Relaxed structures: Fm-3m Co2FeSi(111) on Pnma Ni2Ge(100)

2 cells of Co2FeSi(111) on 1 of Ni2Ge(100), with [10-1] along [010]; the film is strained by +4.7% and −4.2% in the plane and −0.3% along its normal. The learned potential PET-MAD placed the film on the substrate, for up to three pairs of terminations. DFT then relaxed up to 6 Å on each side of the interface, with the rest of the substrate held and the rest of the film rigid, and the same atoms of each slab alone.

The interface (16 Co, 8 Fe, 10 Ge, 20 Ni and 8 Si atoms), relaxed in r2SCAN+rVV10:
62
Lattice="3.7867 0 0 0 7.1651 0 0 0 38.4" pbc="T T F"
Ni 0.948 4.961 6.785
Ge 2.842 6.236 7.242
Ge 0.951 2.664 7.253
Ni 0.949 0.337 7.461
Ni 2.843 3.946 7.992
Ni 2.842 1.528 8.575
Ni 0.951 5.56 9.121
Ni 0.948 3.068 9.659
Ge 0.949 0.721 9.827
Ge 2.842 4.358 10.267
Ni 2.843 6.694 10.49
Ni 2.839 2.033 11.117
Ni 0.948 5.095 11.591
Ni 0.947 0.43 12.199
Ge 0.947 2.772 12.393
Ge 2.84 6.354 12.793
Ni 2.84 4.013 12.988
Ni 2.837 1.48 13.667
Ni 0.946 5.64 14.081
Ni 0.942 3.089 14.706
Ge 0.943 0.773 14.966
Ge 2.836 4.295 15.335
Ni 2.837 6.667 15.574
Ni 2.832 2.062 16.232
Ni 0.943 5.035 16.496
Ni 0.936 0.403 17.247
Ge 0.936 2.859 17.766
Ge 2.828 6.22 17.917
Ni 2.827 1.506 18.683
Ni 0.933 5.08 18.869
Co 0.933 0.227 19.7
Co 2.827 3.798 19.662
Fe 0.933 2.557 20.347
Fe 2.826 6.133 20.43
Co 2.826 1.33 21.246
Co 0.932 4.894 21.305
Si 0.932 0.108 22.03
Si 2.825 3.681 22.007
Co 0.932 2.498 22.839
Co 2.825 6.086 22.866
Fe 2.825 1.277 23.63
Fe 0.932 4.848 23.651
Co 0.932 0.043 24.457
Co 2.825 3.623 24.455
Si 0.931 2.417 25.261
Si 2.825 5.999 25.261
Co 2.825 1.223 26.065
Co 0.931 4.805 26.065
Fe 0.931 0.028 26.869
Fe 2.825 3.611 26.869
Co 0.931 2.417 27.673
Co 2.825 5.999 27.673
Si 2.825 1.223 28.477
Si 0.931 4.805 28.477
Co 0.931 0.028 29.281
Co 2.825 3.611 29.281
Fe 0.931 2.417 30.085
Fe 2.825 5.999 30.085
Co 2.825 1.223 30.889
Co 0.931 4.805 30.889
Si 0.931 0.028 31.693
Si 2.825 3.611 31.693

The strained slab of Fm-3m Co2FeSi(111) alone (16 Co, 8 Fe and 8 Si atoms), relaxed in r2SCAN+rVV10:
32
Lattice="3.7867 0 0 0 7.1651 0 0 0 25.6" pbc="T T F"
Co 0.925 0.248 6.848
Co 2.818 4.002 6.824
Fe 0.925 2.666 7.571
Fe 2.818 6.256 7.637
Co 2.818 1.452 8.352
Co 0.925 4.996 8.386
Si 0.925 0.2 9.16
Si 2.818 3.793 9.153
Co 0.925 2.589 9.971
Co 2.818 6.168 10.022
Fe 2.818 1.353 10.766
Fe 0.925 4.933 10.778
Co 0.925 0.124 11.593
Co 2.818 3.696 11.589
Si 0.925 2.493 12.398
Si 2.818 6.076 12.398
Co 2.818 1.299 13.202
Co 0.925 4.881 13.202
Fe 0.925 0.105 14.006
Fe 2.818 3.687 14.006
Co 0.925 2.493 14.81
Co 2.818 6.076 14.81
Si 2.818 1.299 15.614
Si 0.925 4.881 15.614
Co 0.925 0.105 16.418
Co 2.818 3.687 16.418
Fe 0.925 2.493 17.222
Fe 2.818 6.076 17.222
Co 2.818 1.299 18.026
Co 0.925 4.881 18.026
Si 0.925 0.105 18.83
Si 2.818 3.687 18.83

The interface (16 Co, 8 Fe, 10 Ge, 20 Ni and 8 Si atoms), relaxed in r2SCAN+rVV10:
62
Lattice="3.7867 0 0 0 7.1651 0 0 0 38.4" pbc="T T F"
Ni 0.948 4.961 6.689
Ge 2.842 6.236 7.146
Ge 0.951 2.664 7.157
Ni 0.949 0.337 7.365
Ni 2.843 3.946 7.896
Ni 2.842 1.528 8.478
Ni 0.951 5.56 9.025
Ni 0.948 3.068 9.562
Ge 0.949 0.721 9.73
Ge 2.842 4.358 10.17
Ni 2.843 6.694 10.394
Ni 2.839 2.033 11.021
Ni 0.948 5.095 11.494
Ni 0.947 0.43 12.102
Ge 0.947 2.772 12.297
Ge 2.84 6.354 12.697
Ni 2.84 4.013 12.891
Ni 2.84 1.464 13.586
Ni 0.947 5.719 14.016
Ni 0.947 3.136 14.596
Ge 0.947 0.814 14.973
Ge 2.84 4.386 15.185
Ni 2.841 6.712 15.624
Ni 2.84 2.04 16.106
Ni 0.948 5.215 16.509
Ni 0.948 0.47 17.309
Ni 2.842 4.044 17.48
Ge 0.948 2.812 17.908
Ge 2.842 6.318 18.056
Ni 2.842 1.61 18.845
Fe 0.949 0.236 19.695
Fe 2.842 3.993 19.745
Co 0.949 2.632 20.481
Co 2.842 6.226 20.542
Si 2.842 1.426 21.24
Si 0.949 5.027 21.246
Co 0.949 0.231 22.107
Co 2.842 3.808 22.121
Fe 0.949 2.58 22.886
Fe 2.842 6.168 22.921
Co 2.842 1.361 23.704
Co 0.949 4.938 23.707
Si 0.949 0.153 24.511
Si 2.842 3.732 24.511
Co 0.949 2.52 25.327
Co 2.842 6.103 25.327
Fe 2.842 1.326 26.131
Fe 0.949 4.908 26.131
Co 0.949 0.132 26.935
Co 2.842 3.714 26.935
Si 0.949 2.52 27.739
Si 2.842 6.103 27.739
Co 2.842 1.326 28.543
Co 0.949 4.908 28.543
Fe 0.949 0.132 29.347
Fe 2.842 3.714 29.347
Co 0.949 2.52 30.151
Co 2.842 6.103 30.151
Si 2.842 1.326 30.955
Si 0.949 4.908 30.955
Co 0.949 0.132 31.759
Co 2.842 3.714 31.759

The strained slab of Fm-3m Co2FeSi(111) alone (16 Co, 8 Fe and 8 Si atoms), relaxed in r2SCAN+rVV10:
32
Lattice="3.7867 0 0 0 7.1651 0 0 0 25.6" pbc="T T F"
Fe 0.952 0.404 6.854
Fe 2.845 3.987 6.854
Co 0.952 2.781 7.663
Co 2.845 6.363 7.663
Si 2.845 1.571 8.191
Si 0.952 5.154 8.191
Co 0.952 0.389 9.183
Co 2.845 3.971 9.183
Fe 0.952 2.73 9.989
Fe 2.845 6.313 9.989
Co 2.845 1.505 10.771
Co 0.952 5.087 10.771
Si 0.952 0.299 11.575
Si 2.845 3.882 11.575
Co 0.952 2.666 12.398
Co 2.845 6.248 12.398
Fe 2.845 1.472 13.202
Fe 0.952 5.054 13.202
Co 0.952 0.277 14.006
Co 2.845 3.86 14.006
Si 0.952 2.666 14.81
Si 2.845 6.248 14.81
Co 2.845 1.472 15.614
Co 0.952 5.054 15.614
Fe 0.952 0.277 16.418
Fe 2.845 3.86 16.418
Co 0.952 2.666 17.222
Co 2.845 6.248 17.222
Si 2.845 1.472 18.026
Si 0.952 5.054 18.026
Co 0.952 0.277 18.83
Co 2.845 3.86 18.83
